Relaxed structures from a DFT study of Si at the Σ11 (113)[1-10] symmetric tilt grain boundary in fcc Ir

They can include metastable forms and reference structures, such as a clean host or a free molecule. Learned potentials proposed many of the starting structures, and made any amorphous part.

A slab (154 Ir and 1 Si atoms), relaxed in r2SCAN with the first 21 atoms held:
155
Lattice="9.5158 -4.5086 0 0 9.0173 0 0 0 37.1" pbc="T T F"
Ir 2.036 0.199 17.839
Ir 4.755 0.199 17.839
Ir 7.474 0.199 17.839
Ir 0.677 4.708 17.839
Ir 3.396 4.707 17.839
Ir 6.114 4.707 17.839
Ir 8.833 4.707 17.839
Ir 7.474 -2.278 19.133
Ir 0.677 2.231 19.133
Ir 3.396 2.231 19.133
Ir 6.114 2.231 19.133
Ir 8.833 2.231 19.133
Ir 2.036 6.739 19.133
Ir 4.755 6.739 19.133
Ir 2.036 0.206 20.416
Ir 4.755 0.206 20.416
Ir 7.474 0.206 20.416
Ir 0.677 4.715 20.416
Ir 3.396 4.715 20.416
Ir 6.114 4.715 20.416
Ir 8.833 4.715 20.416
Si 8.835 -4.137 5.59
Ir 7.467 -2.225 6.446
Ir 0.684 2.283 6.446
Ir 8.833 2.346 6.397
Ir 4.759 -2.212 6.489
Ir 3.393 2.297 6.49
Ir 6.073 2.284 6.468
Ir 2.079 6.792 6.47
Ir 0.735 -0.205 7.445
Ir 3.412 -0.189 7.394
Ir 6.112 -0.179 7.392
Ir 8.832 -0.175 7.377
Ir 2.035 4.331 7.39
Ir 4.736 4.319 7.397
Ir 7.414 4.304 7.443
Ir 7.483 1.831 8.631
Ir 0.668 6.342 8.63
Ir 6.126 -2.697 8.661
Ir 8.833 -2.686 8.666
Ir 2.025 1.811 8.661
Ir 4.755 1.811 8.663
Ir 3.397 6.319 8.663
Ir 2.058 -0.622 9.823
Ir 4.762 -0.621 9.796
Ir 7.473 -0.615 9.777
Ir 0.679 3.894 9.776
Ir 3.389 3.886 9.798
Ir 6.094 3.887 9.822
Ir 8.834 3.886 9.806
Ir 7.476 -3.081 10.943
Ir 0.673 1.428 10.943
Ir 3.394 1.432 10.947
Ir 6.114 1.429 10.937
Ir 8.833 1.43 10.925
Ir 2.035 5.939 10.937
Ir 4.753 5.941 10.948
Ir 3.402 -1.029 12.109
Ir 6.117 -1.027 12.096
Ir 8.832 -1.024 12.091
Ir 2.032 3.482 12.096
Ir 4.747 3.48 12.108
Ir 7.471 3.481 12.099
Ir 0.679 7.989 12.099
Ir 8.833 -3.485 13.276
Ir 2.033 1.023 13.278
Ir 4.757 1.023 13.272
Ir 7.476 1.025 13.269
Ir 0.674 5.533 13.27
Ir 3.394 5.532 13.272
Ir 6.118 5.532 13.278
Ir 4.755 -1.439 14.426
Ir 7.474 -1.439 14.424
Ir 0.675 3.07 14.424
Ir 3.393 3.07 14.426
Ir 6.113 3.069 14.427
Ir 8.832 3.069 14.426
Ir 2.035 7.577 14.427
Ir 0.676 0.617 15.578
Ir 3.397 0.617 15.577
Ir 6.114 0.616 15.576
Ir 8.832 0.617 15.575
Ir 2.035 5.125 15.576
Ir 4.752 5.126 15.577
Ir 7.473 5.125 15.579
Ir 6.117 -1.841 16.788
Ir 8.834 -1.842 16.789
Ir 2.037 2.667 16.788
Ir 4.755 2.667 16.786
Ir 7.474 2.667 16.787
Ir 0.679 7.175 16.788
Ir 3.398 7.176 16.787
Ir 6.114 -1.837 21.468
Ir 8.833 -1.837 21.468
Ir 2.036 2.672 21.468
Ir 4.755 2.672 21.468
Ir 7.473 2.672 21.468
Ir 0.677 7.181 21.469
Ir 3.395 7.181 21.468
Ir 0.676 0.623 22.691
Ir 3.395 0.623 22.69
Ir 6.114 0.623 22.69
Ir 8.833 0.623 22.691
Ir 2.036 5.132 22.691
Ir 4.755 5.131 22.69
Ir 7.474 5.131 22.691
Ir 4.755 -1.433 23.816
Ir 7.474 -1.433 23.815
Ir 0.677 3.076 23.815
Ir 3.395 3.076 23.815
Ir 6.114 3.076 23.815
Ir 8.833 3.076 23.815
Ir 2.036 7.584 23.815
Ir 8.833 -3.48 25.004
Ir 2.036 1.028 25.004
Ir 4.755 1.028 25.004
Ir 7.474 1.028 25.004
Ir 0.677 5.537 25.004
Ir 3.396 5.537 25.005
Ir 6.114 5.537 25.004
Ir 3.394 -1.022 26.151
Ir 6.113 -1.022 26.151
Ir 8.832 -1.022 26.151
Ir 2.035 3.486 26.151
Ir 4.754 3.486 26.151
Ir 7.473 3.486 26.151
Ir 0.676 7.995 26.151
Ir 7.474 -3.07 27.312
Ir 0.677 1.439 27.312
Ir 3.396 1.439 27.312
Ir 6.115 1.439 27.312
Ir 8.834 1.439 27.312
Ir 2.037 5.948 27.312
Ir 4.755 5.948 27.312
Ir 2.036 -0.641 28.427
Ir 4.755 -0.641 28.427
Ir 7.474 -0.641 28.427
Ir 0.677 3.868 28.427
Ir 3.396 3.868 28.427
Ir 6.115 3.868 28.427
Ir 8.833 3.868 28.427
Ir 6.112 -2.631 29.716
Ir 8.831 -2.631 29.717
Ir 2.034 1.878 29.717
Ir 4.753 1.877 29.717
Ir 7.472 1.878 29.717
Ir 0.675 6.386 29.717
Ir 3.393 6.386 29.717
Ir 0.677 -0.147 30.603
Ir 3.396 -0.147 30.603
Ir 6.115 -0.147 30.603
Ir 8.833 -0.147 30.603
Ir 2.036 4.362 30.603
Ir 4.755 4.362 30.603
Ir 7.474 4.362 30.603

A slab (153 Ir and 1 Si atoms), relaxed in r2SCAN with the first 21 atoms held:
154
Lattice="9.5158 -4.5086 0 0 9.0173 0 0 0 37.1" pbc="T T F"
Ir 2.036 0.199 17.839
Ir 4.755 0.199 17.839
Ir 7.474 0.199 17.839
Ir 0.677 4.708 17.839
Ir 3.396 4.707 17.839
Ir 6.114 4.707 17.839
Ir 8.833 4.707 17.839
Ir 7.474 -2.278 19.133
Ir 0.677 2.231 19.133
Ir 3.396 2.231 19.133
Ir 6.114 2.231 19.133
Ir 8.833 2.231 19.133
Ir 2.036 6.739 19.133
Ir 4.755 6.739 19.133
Ir 2.036 0.206 20.416
Ir 4.755 0.206 20.416
Ir 7.474 0.206 20.416
Ir 0.677 4.715 20.416
Ir 3.396 4.715 20.416
Ir 6.114 4.715 20.416
Ir 8.833 4.715 20.416
Ir 4.755 -2.203 6.492
Ir 7.474 -2.203 6.492
Ir 0.677 2.306 6.492
Ir 3.396 2.306 6.492
Ir 6.114 2.306 6.493
Ir 8.833 2.306 6.492
Ir 2.036 6.814 6.492
Ir 0.674 -0.181 7.389
Ir 3.393 -0.181 7.389
Ir 6.112 -0.181 7.389
Ir 8.831 -0.181 7.389
Ir 2.034 4.328 7.389
Ir 4.753 4.328 7.389
Ir 7.471 4.328 7.389
Ir 6.114 -2.697 8.665
Ir 8.833 -2.697 8.665
Ir 2.036 1.812 8.665
Ir 4.755 1.812 8.665
Ir 7.473 1.812 8.665
Ir 0.676 6.32 8.665
Ir 3.395 6.32 8.665
Ir 2.037 -0.617 9.792
Ir 4.756 -0.617 9.792
Ir 7.475 -0.617 9.792
Ir 0.678 3.891 9.792
Ir 3.397 3.891 9.792
Ir 6.115 3.891 9.792
Ir 8.834 3.891 9.792
Ir 7.473 -3.077 10.943
Ir 0.676 1.432 10.943
Ir 3.394 1.432 10.943
Ir 6.113 1.432 10.943
Ir 8.832 1.432 10.943
Ir 2.035 5.94 10.943
Ir 4.754 5.94 10.943
Ir 3.395 -1.028 12.097
Ir 6.113 -1.028 12.097
Ir 8.833 -1.028 12.098
Ir 2.035 3.481 12.098
Ir 4.754 3.481 12.098
Ir 7.473 3.481 12.098
Ir 0.676 7.99 12.098
Ir 8.833 -3.485 13.275
Ir 2.036 1.024 13.275
Ir 4.755 1.024 13.275
Ir 7.474 1.024 13.275
Ir 0.677 5.532 13.275
Ir 3.396 5.532 13.275
Ir 6.115 5.532 13.275
Ir 4.755 -1.438 14.425
Ir 7.473 -1.439 14.425
Ir 0.676 3.07 14.425
Ir 3.395 3.07 14.425
Ir 6.114 3.07 14.425
Ir 8.833 3.07 14.424
Ir 2.036 7.579 14.427
Ir 0.676 0.617 15.578
Ir 3.395 0.617 15.578
Ir 6.114 0.617 15.578
Ir 8.832 0.617 15.578
Ir 2.035 5.125 15.578
Ir 4.754 5.126 15.578
Ir 7.473 5.126 15.578
Ir 6.115 -1.842 16.788
Ir 8.834 -1.842 16.787
Ir 2.038 2.667 16.788
Ir 4.756 2.667 16.787
Ir 7.475 2.667 16.788
Ir 0.677 7.176 16.787
Ir 3.397 7.176 16.786
Ir 6.117 -1.834 21.475
Ir 8.834 -1.838 21.468
Ir 2.037 2.67 21.468
Ir 4.756 2.671 21.468
Ir 7.472 2.674 21.475
Ir 0.676 7.18 21.469
Ir 3.397 7.181 21.469
Ir 0.678 0.623 22.69
Ir 3.395 0.622 22.69
Ir 6.115 0.623 22.688
Ir 8.832 0.623 22.686
Ir 2.036 5.13 22.689
Ir 4.756 5.132 22.686
Ir 7.473 5.131 22.688
Ir 4.754 -1.433 23.815
Ir 7.479 -1.431 23.822
Ir 0.679 3.076 23.817
Ir 3.393 3.076 23.817
Ir 6.111 3.078 23.823
Ir 8.836 3.075 23.816
Ir 2.036 7.586 23.818
Ir 8.836 -3.484 25.003
Ir 2.037 1.028 25.011
Ir 4.753 1.025 25.004
Ir 7.473 1.031 25.004
Ir 0.675 5.533 25.003
Ir 3.398 5.533 25.002
Ir 6.117 5.541 25.003
Ir 3.397 -1.025 26.15
Ir 8.816 -1.027 26.127
Ir 2.036 3.49 26.149
Ir 4.772 3.483 26.128
Ir 0.675 7.992 26.149
Ir 6.113 -1.025 26.16
Ir 7.473 3.485 26.159
Ir 7.477 -3.079 27.315
Ir 6.113 1.429 27.314
Ir 8.826 1.434 27.308
Ir 0.674 1.455 27.311
Ir 3.398 1.455 27.309
Ir 4.762 5.941 27.308
Ir 2.036 5.956 27.316
Ir 2.037 -0.638 28.447
Ir 4.743 -0.64 28.433
Ir 7.495 -0.643 28.44
Ir 0.688 3.88 28.435
Ir 3.387 3.881 28.435
Ir 6.096 3.865 28.441
Ir 8.848 3.868 28.434
Ir 6.11 -2.641 29.702
Ir 8.832 -2.643 29.704
Ir 2.039 1.874 29.69
Ir 4.756 1.865 29.702
Ir 7.48 1.868 29.706
Ir 0.679 6.382 29.663
Ir 3.393 6.382 29.664
Si 2.035 4.371 30.478
Ir 8.822 -0.16 30.622
Ir 0.671 -0.142 30.625
Ir 3.403 -0.144 30.626
Ir 6.119 -0.149 30.606
Ir 4.77 4.35 30.621
Ir 7.471 4.358 30.605

A slab (154 Ir and 1 Si atoms), relaxed in r2SCAN with the first 21 atoms held:
155
Lattice="9.5158 -4.5086 0 0 9.0173 0 0 0 37.1" pbc="T T F"
Ir 2.036 0.199 17.839
Ir 4.755 0.199 17.839
Ir 7.474 0.199 17.839
Ir 0.677 4.708 17.839
Ir 3.396 4.707 17.839
Ir 6.114 4.707 17.839
Ir 8.833 4.707 17.839
Ir 7.474 -2.278 19.133
Ir 0.677 2.231 19.133
Ir 3.396 2.231 19.133
Ir 6.114 2.231 19.133
Ir 8.833 2.231 19.133
Ir 2.036 6.739 19.133
Ir 4.755 6.739 19.133
Ir 2.036 0.206 20.416
Ir 4.755 0.206 20.416
Ir 7.474 0.206 20.416
Ir 0.677 4.715 20.416
Ir 3.396 4.715 20.416
Ir 6.114 4.715 20.416
Ir 8.833 4.715 20.416
Si 2.039 3.96 5.265
Ir 0.644 2.323 6.403
Ir 3.43 2.321 6.403
Ir 2.036 6.735 6.425
Ir 4.765 -2.217 6.481
Ir 7.471 -2.204 6.482
Ir 6.119 2.305 6.482
Ir 8.824 2.291 6.481
Ir 0.686 -0.207 7.401
Ir 3.381 -0.207 7.398
Ir 6.098 -0.185 7.389
Ir 8.783 -0.177 7.421
Ir 4.803 4.331 7.42
Ir 7.486 4.323 7.389
Ir 2.037 4.333 7.547
Ir 8.851 -2.691 8.643
Ir 2.036 1.807 8.628
Ir 4.736 1.818 8.642
Ir 6.115 -2.697 8.663
Ir 7.473 1.811 8.663
Ir 0.683 6.327 8.659
Ir 3.39 6.327 8.658
Ir 2.037 -0.615 9.783
Ir 4.756 -0.615 9.788
Ir 7.469 -0.622 9.8
Ir 0.66 3.879 9.812
Ir 3.414 3.879 9.812
Ir 6.121 3.885 9.799
Ir 8.833 3.894 9.788
Ir 7.47 -3.077 10.947
Ir 0.674 1.431 10.935
Ir 3.396 1.431 10.934
Ir 6.115 1.433 10.947
Ir 8.833 1.433 10.946
Ir 2.035 5.934 10.948
Ir 4.752 5.942 10.945
Ir 3.393 -1.027 12.094
Ir 6.111 -1.027 12.095
Ir 8.824 -1.031 12.108
Ir 2.036 3.479 12.099
Ir 4.763 3.478 12.108
Ir 7.475 3.481 12.097
Ir 0.677 7.99 12.094
Ir 8.837 -3.486 13.27
Ir 2.035 1.023 13.271
Ir 4.751 1.022 13.27
Ir 7.474 1.023 13.274
Ir 0.677 5.53 13.277
Ir 3.395 5.53 13.277
Ir 6.114 5.532 13.274
Ir 4.753 -1.439 14.426
Ir 7.47 -1.44 14.432
Ir 0.675 3.069 14.427
Ir 3.396 3.068 14.425
Ir 6.117 3.069 14.432
Ir 8.834 3.07 14.426
Ir 2.036 7.578 14.424
Ir 0.676 0.616 15.575
Ir 3.395 0.616 15.576
Ir 6.112 0.616 15.576
Ir 8.831 0.617 15.577
Ir 2.035 5.124 15.578
Ir 4.756 5.126 15.576
Ir 7.474 5.124 15.576
Ir 6.116 -1.842 16.788
Ir 8.834 -1.842 16.787
Ir 2.038 2.666 16.789
Ir 4.757 2.666 16.788
Ir 7.476 2.667 16.787
Ir 0.679 7.175 16.789
Ir 3.396 7.175 16.79
Ir 6.114 -1.837 21.468
Ir 8.833 -1.836 21.468
Ir 2.036 2.672 21.468
Ir 4.755 2.672 21.468
Ir 7.473 2.672 21.468
Ir 0.677 7.181 21.468
Ir 3.395 7.181 21.468
Ir 0.676 0.623 22.69
Ir 3.395 0.623 22.69
Ir 6.114 0.623 22.69
Ir 8.833 0.623 22.69
Ir 2.036 5.131 22.691
Ir 4.755 5.131 22.69
Ir 7.473 5.131 22.69
Ir 4.755 -1.433 23.815
Ir 7.474 -1.433 23.815
Ir 0.677 3.076 23.815
Ir 3.396 3.076 23.815
Ir 6.114 3.076 23.815
Ir 8.833 3.076 23.815
Ir 2.036 7.585 23.816
Ir 8.833 -3.48 25.004
Ir 2.036 1.028 25.004
Ir 4.755 1.028 25.004
Ir 7.474 1.028 25.004
Ir 0.677 5.537 25.004
Ir 3.396 5.537 25.004
Ir 6.114 5.537 25.004
Ir 3.394 -1.022 26.151
Ir 6.113 -1.022 26.151
Ir 8.832 -1.022 26.151
Ir 2.035 3.487 26.151
Ir 4.753 3.487 26.151
Ir 7.472 3.487 26.151
Ir 0.676 7.995 26.151
Ir 7.474 -3.069 27.312
Ir 0.677 1.439 27.312
Ir 3.396 1.439 27.312
Ir 6.114 1.439 27.312
Ir 8.833 1.439 27.312
Ir 2.036 5.948 27.312
Ir 4.755 5.948 27.312
Ir 2.036 -0.641 28.427
Ir 4.755 -0.64 28.427
Ir 7.474 -0.64 28.427
Ir 0.677 3.868 28.427
Ir 3.396 3.868 28.427
Ir 6.115 3.868 28.427
Ir 8.833 3.868 28.427
Ir 6.112 -2.631 29.716
Ir 8.831 -2.631 29.716
Ir 2.034 1.878 29.716
Ir 4.753 1.878 29.716
Ir 7.471 1.878 29.716
Ir 0.675 6.386 29.716
Ir 3.393 6.386 29.716
Ir 0.677 -0.147 30.603
Ir 3.396 -0.146 30.603
Ir 6.114 -0.146 30.603
Ir 8.833 -0.146 30.603
Ir 2.036 4.362 30.603
Ir 4.755 4.362 30.603
Ir 7.474 4.362 30.603
